Relaxed structures from a DFT study of these cases:
- the reaction La* + F* + H(Me2amd)(g) → La(Me2amd)* + HF(g) (Me2amd = N,N'-dimethylacetamidinate) at a top La atom (originally bonded to 9 F) on LaF3(0001)
- the reaction La(Me2amd)* + 2 F* → La vacancy + LaF2(Me2amd)(g) (Me2amd = N,N'-dimethylacetamidinate) at a top La atom (originally bonded to 9 F) on LaF3(0001)
- the reaction La* + 3 F* → La vacancy + LaF3(g) at a top La atom (originally bonded to 9 F) on LaF3(0001)
- the reaction La* + 3 F* + H(Me2amd)(g) → La vacancy + LaF2(Me2amd)(g) + HF(g) (Me2amd = N,N'-dimethylacetamidinate) at a top La atom (originally bonded to 9 F) on LaF3(0001)
- the etch reaction LaF3(s) + H(Me2amd)(g) → LaF2(Me2amd)(g) + HF(g) (Me2amd = N,N'-dimethylacetamidinate) of bulk LaF3 (P-3c1)
- a top La atom (originally bonded to 9 F) carrying 1 Me2amd (the surface has 1 F fewer; Me2amd = N,N'-dimethylacetamidinate) on LaF3(0001)

They can include metastable forms and reference structures, such as a clean host or a free molecule. Learned potentials proposed many of the starting structures, and made any amorphous part.

A slab (C4F80H9La27N2), relaxed in r2SCAN+rVV10 with the first 24 atoms held:
122
Lattice="12.3864 0 0 6.1932 10.727 0 0 0 30" pbc="T T F"
F 9.851 0.834 6.003
F 6.738 0.966 6.004
F 1.99 1.778 6.003
F 3.66 4.408 6.004
F 12.938 4.535 6
F 8.18 5.353 6.004
F 9.845 7.982 6
F 6.738 8.114 6.003
F 14.376 8.937 6
F 10.323 3.577 6.57
F 16.513 7.152 6.57
F 10.322 10.725 6.57
F 0 0 7.025
F 6.193 3.575 7.03
F 12.386 7.151 7.018
La 8.314 2.275 7.205
La 4.007 2.389 7.205
La 12.455 2.486 7.204
La 14.505 5.848 7.205
La 10.198 5.968 7.205
La 6.259 6.062 7.205
La 8.312 9.424 7.204
La 16.392 9.543 7.204
La 12.455 9.638 7.205
F 8.263 0 8.007
F 2.061 3.571 8
F 8.254 7.156 8.003
F 2.258 0.894 8.438
F 5.844 1.179 8.399
F 10.483 1.527 8.419
F 8.458 4.469 8.407
F 12.026 4.736 8.424
F 4.287 5.082 8.392
F 14.651 8.048 8.414
F 5.836 8.314 8.409
F 10.477 8.661 8.42
F 8.165 2.133 9.611
F 12.665 2.393 9.637
F 3.946 2.612 9.606
F 14.351 5.67 9.594
F 6.469 5.993 9.596
F 10.128 6.18 9.604
F 8.123 9.288 9.63
F 12.675 9.587 9.605
F 16.39 9.777 9.606
F 16.499 7.141 10.401
F 10.33 10.723 10.395
F 10.337 3.588 10.472
F 6.186 3.575 10.695
F 12.388 7.162 10.655
La 6.206 1.153 10.813
La 10.301 1.221 10.85
La 12.407 4.739 10.85
La 4.091 4.775 10.795
La 8.283 4.795 10.824
La 6.183 8.289 10.826
La 14.476 8.376 10.822
La 2.116 1.212 10.882
La 10.279 8.352 10.851
F 6.208 10.712 10.871
F 8.252 7.175 11.248
F 14.472 10.718 11.227
F 2.056 3.56 11.297
F 5.921 5.916 12.048
F 14.474 6.227 12.039
F 4.3 2.109 12.073
F 12.141 2.335 12.132
F 8.347 2.682 12.088
F 10.55 5.813 12.068
F 16.648 9.246 12.064
F 12.073 9.478 12.088
F 8.499 9.842 12.129
F 3.74 4.495 13.144
F 9.976 0.86 13.247
F 6.682 0.964 13.157
F 8.229 5.339 13.178
F 12.684 4.732 13.31
F 10.136 8.121 13.347
F 6.628 8.262 13.263
F 14.298 8.629 13.285
F 1.996 1.5 13.487
F 10.276 3.547 13.721
F 4.159 7.088 13.655
F 4.155 0.159 13.974
F 6.273 3.642 14.098
La 14.564 5.963 14.426
La 6.256 6.071 14.44
La 16.447 9.373 14.442
F 18.504 10.684 14.36
La 8.314 2.271 14.499
La 4.175 2.522 14.517
La 12.311 2.463 14.528
La 10.265 5.837 14.465
La 8.381 9.607 14.534
La 12.32 9.65 14.484
F 12.384 7.158 14.685
F 14.376 3.651 15.128
F 8.314 7.226 15.199
F 14.486 10.578 15.182
F 6.144 1.338 15.538
F 4.356 5.047 15.53
F 8.468 4.443 15.569
F 10.392 1.684 15.697
F 11.72 4.5 15.749
F 14.996 7.86 15.713
F 5.598 8.026 15.676
F 10.444 9.064 15.786
N 1.674 0.526 16.503
H 6.524 9.626 16.59
N 3.518 1.862 16.812
H 5.246 2.992 17.108
C 6.801 10.509 17.172
H 12.066 0.359 17.296
C 2.441 1.29 17.302
C 4.374 2.653 17.677
H 3.887 3.554 18.067
H 7.094 10.128 18.154
H 4.775 2.075 18.516
C 2.059 1.488 18.751
H 0.98 1.574 18.865
H 2.523 2.376 19.169
H 2.38 0.631 19.35

A slab (C4F80H9La27N2), relaxed in r2SCAN+rVV10 with the first 24 atoms held:
122
Lattice="12.3864 0 0 6.1932 10.727 0 0 0 30" pbc="T T F"
F 9.851 0.834 6.003
F 6.738 0.966 6.004
F 1.99 1.778 6.003
F 3.66 4.408 6.004
F 12.938 4.535 6
F 8.18 5.353 6.004
F 9.845 7.982 6
F 6.738 8.114 6.003
F 14.376 8.937 6
F 10.323 3.577 6.57
F 16.513 7.152 6.57
F 10.322 10.725 6.57
F 0 0 7.025
F 6.193 3.575 7.03
F 12.386 7.151 7.018
La 8.314 2.275 7.205
La 4.007 2.389 7.205
La 12.455 2.486 7.204
La 14.505 5.848 7.205
La 10.198 5.968 7.205
La 6.259 6.062 7.205
La 8.312 9.424 7.204
La 16.392 9.543 7.204
La 12.455 9.638 7.205
F 8.258 0.007 7.998
F 2.071 3.573 8.002
F 8.252 7.148 8.005
F 2.266 0.896 8.423
F 5.836 1.172 8.439
F 10.475 1.524 8.428
F 8.468 4.459 8.419
F 12.032 4.749 8.404
F 4.282 5.091 8.409
F 14.637 8.049 8.389
F 5.833 8.315 8.418
F 10.488 8.646 8.396
F 8.127 2.137 9.638
F 12.675 2.443 9.602
F 3.981 2.622 9.632
F 14.349 5.699 9.595
F 6.464 5.947 9.606
F 10.143 6.162 9.61
F 8.16 9.257 9.604
F 12.678 9.588 9.604
F 16.309 9.768 9.594
F 16.512 7.171 10.406
F 10.315 10.718 10.402
F 10.327 3.558 10.477
F 12.388 7.157 10.667
F 6.2 10.72 10.65
La 12.402 4.733 10.822
La 4.087 4.802 10.826
La 6.208 8.304 10.824
La 10.28 8.346 10.812
La 14.473 8.374 10.794
La 6.185 1.136 10.885
La 2.093 1.222 10.851
La 10.286 1.189 10.853
F 6.172 3.568 10.869
La 8.292 4.769 10.85
F 2.086 3.566 11.249
F 8.238 7.138 11.227
F 8.25 0.015 11.304
F 14.533 6.217 12.046
F 16.734 9.384 12.038
F 4.272 2.02 12.131
F 12.151 2.259 12.066
F 8.341 2.619 12.134
F 10.545 5.743 12.087
F 5.874 5.99 12.065
F 12.072 9.509 12.067
F 8.356 9.83 12.086
F 14.415 8.808 13.144
F 12.888 4.504 13.181
F 8.147 5.251 13.233
F 9.883 8.039 13.156
F 10.166 0.957 13.321
F 3.821 4.423 13.25
F 6.505 8.342 13.295
F 1.962 1.448 13.359
F 6.501 1.087 13.474
F 10.309 3.635 13.722
F 16.445 7.144 13.655
F 10.454 10.631 13.961
F 12.401 7.049 14.099
F 6.189 3.661 14.314
La 14.512 5.843 14.438
La 6.096 6.097 14.445
La 16.469 9.424 14.423
La 4.13 2.248 14.533
La 8.353 2.405 14.537
La 12.293 2.49 14.464
La 10.194 5.97 14.495
La 12.487 9.425 14.508
La 8.4 9.546 14.484
F 6.202 10.724 14.718
F 8.369 0.019 15.119
F 2.091 3.48 15.194
F 8.113 7.205 15.178
F 14.581 7.999 15.529
F 10.47 8.327 15.536
F 11.991 4.747 15.569
F 8.612 4.475 15.681
F 4.153 5.407 15.66
F 5.487 8.09 15.723
F 2.663 0.727 15.798
F 10.409 1.923 15.762
N 5.874 1.887 16.484
H 5.178 3.877 16.56
N 12.252 10.343 16.799
H 12.326 8.281 17.109
C 5.761 3.179 17.165
C 6.126 0.834 17.287
H 6.728 3.671 17.345
C 12.495 9.206 17.669
H 13.524 9.161 18.047
H 5.235 3.115 18.122
H 11.805 9.17 18.518
C 6.486 1.051 18.738
H 7.031 1.981 18.881
H 7.091 0.234 19.119
H 5.581 1.104 19.35

A slab (C4F80H9La27N2), relaxed in r2SCAN+rVV10 with the first 24 atoms held:
122
Lattice="12.3864 0 0 6.1932 10.727 0 0 0 30" pbc="T T F"
F 9.851 0.834 6.003
F 6.738 0.966 6.004
F 1.99 1.778 6.003
F 3.66 4.408 6.004
F 12.938 4.535 6
F 8.18 5.353 6.004
F 9.845 7.982 6
F 6.738 8.114 6.003
F 14.376 8.937 6
F 10.323 3.577 6.57
F 16.513 7.152 6.57
F 10.322 10.725 6.57
F 0 0 7.025
F 6.193 3.575 7.03
F 12.386 7.151 7.018
La 8.314 2.275 7.205
La 4.007 2.389 7.205
La 12.455 2.486 7.204
La 14.505 5.848 7.205
La 10.198 5.968 7.205
La 6.259 6.062 7.205
La 8.312 9.424 7.204
La 16.392 9.543 7.204
La 12.455 9.638 7.205
F 8.262 -0.001 8.006
F 14.447 3.572 7.999
F 8.255 7.156 8.002
F 2.257 0.893 8.438
F 5.844 1.18 8.399
F 10.485 1.526 8.419
F 8.458 4.468 8.408
F 12.026 4.736 8.425
F 4.288 5.083 8.392
F 14.651 8.047 8.415
F 5.837 8.316 8.408
F 10.477 8.662 8.42
F 8.17 2.128 9.61
F 12.666 2.396 9.638
F 3.938 2.611 9.604
F 14.349 5.668 9.595
F 6.471 6 9.595
F 10.131 6.18 9.603
F 8.126 9.286 9.631
F 12.674 9.585 9.604
F 16.388 9.775 9.605
F 16.5 7.14 10.403
F 10.331 10.726 10.399
F 10.335 3.586 10.476
F 6.187 3.575 10.674
F 12.388 7.161 10.662
La 6.21 1.154 10.813
La 10.302 1.219 10.849
La 4.091 4.772 10.796
La 8.282 4.797 10.825
La 6.185 8.289 10.825
La 14.477 8.374 10.823
La 2.116 1.214 10.884
La 12.406 4.737 10.851
La 10.281 8.354 10.851
F 6.21 10.712 10.862
F 8.256 7.174 11.248
F 14.471 10.715 11.226
F 14.441 3.562 11.305
F 5.927 5.906 12.046
F 14.479 6.225 12.039
F 4.307 2.122 12.068
F 12.141 2.334 12.133
F 8.332 2.685 12.088
F 10.542 5.81 12.067
F 16.65 9.246 12.065
F 12.078 9.479 12.083
F 8.5 9.841 12.132
F 3.753 4.503 13.146
F 9.953 0.853 13.233
F 6.674 0.967 13.159
F 8.23 5.329 13.185
F 6.649 8.248 13.249
F 12.669 4.75 13.317
F 14.295 8.619 13.291
F 10.151 8.124 13.356
F 2.002 1.51 13.474
F 10.277 3.532 13.721
F 4.168 7.099 13.654
F 4.143 0.16 13.962
F 6.275 3.642 14.117
F 18.506 10.679 14.305
La 14.571 5.975 14.424
La 6.257 6.075 14.437
La 16.443 9.387 14.444
La 8.312 2.268 14.498
La 4.175 2.521 14.512
La 12.323 2.455 14.533
La 10.274 5.823 14.464
La 8.373 9.605 14.535
La 12.306 9.649 14.481
F 12.385 7.159 14.715
F 14.379 3.664 15.111
F 8.325 7.221 15.193
F 14.471 10.576 15.181
F 6.124 1.325 15.54
F 4.354 5.065 15.532
F 8.489 4.43 15.576
F 10.396 1.64 15.678
F 15.018 7.863 15.719
F 5.627 8.051 15.66
F 11.716 4.477 15.759
F 10.427 9.09 15.794
N 1.594 0.59 16.473
H 6.446 9.692 16.581
N 3.47 1.88 16.8
H 5.229 2.948 17.131
C 6.718 10.581 17.154
H 11.984 0.432 17.274
C 2.358 1.363 17.271
C 4.318 2.672 17.672
H 3.851 3.607 18.003
H 7.014 10.212 18.139
H 4.652 2.114 18.553
C 1.931 1.642 18.693
H 13.234 1.655 18.792
H 2.322 2.596 19.038
H 2.313 0.868 19.366

A molecule (C4F2H9LaN2), relaxed in r2SCAN+rVV10:
18
C4F2H9LaN2
La 2.516 -0.08 0.852
F 4.138 -0.188 -0.515
F 2.991 -0.058 2.922
N 0.481 1.115 0.127
C -0.126 2.401 -0.13
C -0.226 -0.001 -0.073
C -1.647 0.073 -0.563
N 0.396 -1.153 0.183
C -0.282 -2.417 -0.002
H 0.593 3.188 0.095
H -0.428 2.528 -1.177
H -1.012 2.586 0.49
H -2.256 0.64 0.143
H -2.093 -0.907 -0.699
H -1.687 0.611 -1.512
H -0.592 -2.588 -1.039
H 0.4 -3.226 0.264
H -1.169 -2.523 0.635
